Relaxed surfaces of Ba2HfO4 (I4/mmm)

Miller indices refer to the conventional cell with roughly a = 4.2 Å, c = 13.4 Å. A slab's termination, or an adsorbate's site, needn't be the most stable one. Unless it was free, the lattice is the bulk crystal's, which may come from another functional.

A (001) slab (4 Ba, 2 Hf and 8 O atoms), relaxed in r2SCAN+rVV10:
14
Lattice="4.1514 0 0 0 4.1514 0 0 0 26.7188" pbc="T T F"
O 0 0 7.924
Ba 2.076 2.076 8.022
Hf 0 0 9.979
O 2.076 0 9.984
O 0 2.076 9.984
Ba 2.076 2.076 11.994
O 0 0 12.106
O 2.076 2.076 14.613
Ba 0 0 14.724
O 2.076 0 16.735
O 0 2.076 16.735
Hf 2.076 2.076 16.739
Ba 0 0 18.697
O 2.076 2.076 18.795

A (001) slab (6 Ba, 3 Hf and 12 O atoms), relaxed in r2SCAN+rVV10 with the first 7 atoms held:
21
Lattice="4.1514 0 0 0 4.1514 0 0 0 33.4344" pbc="T T F"
O 2.076 2.076 14.616
Ba 0 0 14.733
O 2.076 0 16.717
O 0 2.076 16.717
Hf 2.076 2.076 16.717
Ba 0 0 18.702
O 2.076 2.076 18.819
O 0 0 7.924
Ba 2.076 2.076 8.021
Hf 0 0 9.98
O 2.076 0 9.984
O 0 2.076 9.984
Ba 2.076 2.076 11.993
O 0 0 12.105
O 0 0 21.329
Ba 2.076 2.076 21.441
Hf 0 0 23.454
O 2.076 0 23.45
O 0 2.076 23.45
Ba 2.076 2.076 25.413
O 0 0 25.511
